Relaxed structures from a DFT study of CN adsorbed on Ru/Si-terminated CsCl-type RuSi(110)

They can include metastable forms and reference structures, such as a clean host or a free molecule. Learned potentials proposed many of the starting structures, and made any amorphous part.

A slab (CNRu32Si32), relaxed in rev-vdW-DF2 with the first 32 atoms held:
66
Lattice="10.1525 0 0 -3.3842 9.5719 0 0 0 22.5" pbc="T T F"
Ru 0.846 1.196 6
Si 3.384 1.196 6
Ru 5.922 1.196 6
Si 8.46 1.196 6
Si 0 3.59 6
Ru 2.538 3.59 6
Si 5.076 3.59 6
Ru 7.614 3.59 6
Ru -0.846 5.982 6
Si 1.692 5.982 6
Ru 4.23 5.982 6
Si 6.768 5.982 6
Si -1.692 8.375 6
Ru 0.846 8.375 6
Si 3.384 8.375 6
Ru 5.922 8.375 6
Si 0 0 8.072
Ru 2.538 0 8.072
Si 5.076 0 8.072
Ru 7.614 0 8.072
Ru -0.846 2.393 8.072
Si 1.692 2.393 8.072
Ru 4.23 2.393 8.072
Si 6.768 2.393 8.072
Si -1.692 4.786 8.072
Ru 0.846 4.786 8.072
Si 3.384 4.786 8.072
Ru 5.922 4.786 8.072
Ru -2.538 7.179 8.072
Si 0 7.179 8.072
Ru 2.538 7.179 8.072
Si 5.076 7.179 8.072
Ru 0.857 1.197 10.085
Ru 5.908 1.211 10.105
Ru 2.557 3.581 10.106
Ru 7.595 3.616 10.118
Ru -0.844 5.985 10.09
Ru 4.261 5.974 10.117
Ru 0.842 8.386 10.085
Ru 5.924 8.378 10.09
Si 3.373 1.179 10.204
Si 8.468 1.186 10.182
Si 0.001 3.586 10.178
Si 5.066 3.575 10.206
Si 1.679 5.986 10.182
Si 6.783 6.003 10.161
Si -1.698 8.367 10.176
Si 3.381 8.376 10.178
Ru -0.816 2.386 12.12
Ru 0.825 4.771 12.128
Ru 7.593 7.147 12.123
Ru 2.519 7.206 12.119
Ru -0.878 9.53 12.13
Ru 4.225 9.545 12.127
Ru 4.226 2.38 12.194
Si 6.848 2.351 12.188
Ru 5.861 4.704 12.241
Si 3.317 4.849 12.188
Si 5.058 0.004 12.279
Si 1.704 2.38 12.278
Si 8.442 4.763 12.296
Si -0.005 7.151 12.271
Si 5.061 7.153 12.296
Si 6.743 9.558 12.269
C 5.218 3.813 13.943
N 4.632 2.992 14.577

A slab (CNRu32Si32), relaxed in rev-vdW-DF2 with the first 32 atoms held:
66
Lattice="10.1525 0 0 -3.3842 9.5719 0 0 0 22.5" pbc="T T F"
Ru 0.846 1.196 6
Si 3.384 1.196 6
Ru 5.922 1.196 6
Si 8.46 1.196 6
Si 0 3.59 6
Ru 2.538 3.59 6
Si 5.076 3.59 6
Ru 7.614 3.59 6
Ru -0.846 5.982 6
Si 1.692 5.982 6
Ru 4.23 5.982 6
Si 6.768 5.982 6
Si -1.692 8.375 6
Ru 0.846 8.375 6
Si 3.384 8.375 6
Ru 5.922 8.375 6
Si 0 0 8.072
Ru 2.538 0 8.072
Si 5.076 0 8.072
Ru 7.614 0 8.072
Ru -0.846 2.393 8.072
Si 1.692 2.393 8.072
Ru 4.23 2.393 8.072
Si 6.768 2.393 8.072
Si -1.692 4.786 8.072
Ru 0.846 4.786 8.072
Si 3.384 4.786 8.072
Ru 5.922 4.786 8.072
Ru -2.538 7.179 8.072
Si 0 7.179 8.072
Ru 2.538 7.179 8.072
Si 5.076 7.179 8.072
Ru 0.844 1.197 10.086
Ru 5.919 1.196 10.094
Ru 2.54 3.589 10.094
Ru 7.615 3.588 10.086
Ru -0.847 5.984 10.094
Ru 4.198 6.004 10.111
Ru 0.877 8.353 10.111
Ru 5.923 8.372 10.094
Si 3.385 1.197 10.182
Si 8.463 1.2 10.182
Si -0.002 3.586 10.182
Si 5.075 3.589 10.182
Si 1.675 5.959 10.189
Si 6.768 5.984 10.182
Si -1.692 8.374 10.182
Si 3.4 8.399 10.189
Ru 2.537 0.001 12.116
Ru 7.626 0.016 12.13
Ru -0.846 2.394 12.125
Ru 4.231 2.394 12.136
Ru 0.835 4.77 12.13
Ru 5.923 4.786 12.116
Ru -2.538 7.18 12.136
Ru 2.538 7.18 12.219
Si 0.009 0.006 12.277
Si 5.066 0.006 12.251
Si 1.69 2.382 12.277
Si 6.771 2.404 12.277
Si 3.394 4.781 12.252
Si 8.451 4.781 12.277
Si -0.009 7.187 12.252
Si 5.085 7.171 12.251
C 2.533 7.184 14.232
N 2.53 7.187 15.403

A slab (CNRu32Si32), relaxed in rev-vdW-DF2 with the first 32 atoms held:
66
Lattice="10.1525 0 0 -3.3842 9.5719 0 0 0 22.5" pbc="T T F"
Ru 0.846 1.196 6
Si 3.384 1.196 6
Ru 5.922 1.196 6
Si 8.46 1.196 6
Si 0 3.59 6
Ru 2.538 3.59 6
Si 5.076 3.59 6
Ru 7.614 3.59 6
Ru -0.846 5.982 6
Si 1.692 5.982 6
Ru 4.23 5.982 6
Si 6.768 5.982 6
Si -1.692 8.375 6
Ru 0.846 8.375 6
Si 3.384 8.375 6
Ru 5.922 8.375 6
Si 0 0 8.072
Ru 2.538 0 8.072
Si 5.076 0 8.072
Ru 7.614 0 8.072
Ru -0.846 2.393 8.072
Si 1.692 2.393 8.072
Ru 4.23 2.393 8.072
Si 6.768 2.393 8.072
Si -1.692 4.786 8.072
Ru 0.846 4.786 8.072
Si 3.384 4.786 8.072
Ru 5.922 4.786 8.072
Ru -2.538 7.179 8.072
Si 0 7.179 8.072
Ru 2.538 7.179 8.072
Si 5.076 7.179 8.072
Ru 0.846 1.199 10.094
Ru 5.891 1.219 10.111
Ru 2.57 3.567 10.111
Ru 7.615 3.587 10.094
Ru -0.847 5.983 10.086
Ru 4.228 5.982 10.094
Ru 0.849 8.376 10.094
Ru 5.924 8.375 10.086
Si 3.368 1.173 10.189
Si 8.461 1.198 10.182
Si 0 3.588 10.182
Si 5.093 3.613 10.189
Si 1.693 5.983 10.182
Si 6.771 5.986 10.182
Si -1.694 8.372 10.182
Si 3.383 8.375 10.182
Ru 7.615 0 12.116
Ru -0.846 2.393 12.136
Ru 0.845 4.786 12.116
Ru 5.934 4.802 12.13
Ru -2.538 7.179 12.124
Ru 2.538 7.179 12.136
Ru -0.857 9.556 12.13
Ru 4.23 2.393 12.218
Si 1.683 2.401 12.252
Si 6.777 2.385 12.251
Si -1.683 4.792 12.277
Si 3.374 4.792 12.252
Si -0.002 7.168 12.277
Si 5.079 7.19 12.277
Si 1.702 9.566 12.251
Si 6.759 9.566 12.277
C 4.235 2.39 14.231
N 4.238 2.387 15.402

A slab (CNRu32Si32), relaxed in rev-vdW-DF2 with the first 32 atoms held:
66
Lattice="10.1525 0 0 -3.3842 9.5719 0 0 0 22.5" pbc="T T F"
Ru 0.846 1.196 6
Si 3.384 1.196 6
Ru 5.922 1.196 6
Si 8.46 1.196 6
Si 0 3.59 6
Ru 2.538 3.59 6
Si 5.076 3.59 6
Ru 7.614 3.59 6
Ru -0.846 5.982 6
Si 1.692 5.982 6
Ru 4.23 5.982 6
Si 6.768 5.982 6
Si -1.692 8.375 6
Ru 0.846 8.375 6
Si 3.384 8.375 6
Ru 5.922 8.375 6
Si 0 0 8.072
Ru 2.538 0 8.072
Si 5.076 0 8.072
Ru 7.614 0 8.072
Ru -0.846 2.393 8.072
Si 1.692 2.393 8.072
Ru 4.23 2.393 8.072
Si 6.768 2.393 8.072
Si -1.692 4.786 8.072
Ru 0.846 4.786 8.072
Si 3.384 4.786 8.072
Ru 5.922 4.786 8.072
Ru -2.538 7.179 8.072
Si 0 7.179 8.072
Ru 2.538 7.179 8.072
Si 5.076 7.179 8.072
Ru 0.848 1.199 10.09
Ru 5.954 1.187 10.118
Ru 2.535 3.599 10.085
Ru 7.616 3.592 10.09
Ru -0.835 5.982 10.085
Ru 4.215 5.997 10.106
Ru 0.864 8.368 10.105
Ru 5.904 8.401 10.117
Si 3.371 1.2 10.182
Si 8.475 1.217 10.16
Si -0.006 3.58 10.175
Si 5.073 3.59 10.178
Si 1.68 5.966 10.204
Si 6.776 5.971 10.182
Si -1.691 8.372 10.178
Si 3.374 8.361 10.207
Ru 4.213 2.419 12.119
Ru 9.283 2.361 12.123
Ru 0.817 4.741 12.13
Ru 5.915 4.76 12.127
Ru -2.505 7.17 12.119
Ru -0.87 9.558 12.127
Si 5.009 0.063 12.188
Si 5.159 7.137 12.188
Ru 2.526 7.172 12.194
Ru 4.175 9.486 12.241
Si 1.686 2.364 12.269
Si 6.752 2.366 12.296
Si 3.367 4.792 12.278
Si 8.436 4.772 12.27
Si 0.01 7.164 12.278
Si 6.749 9.548 12.296
C 3.538 8.588 13.941
N 2.953 7.764 14.573
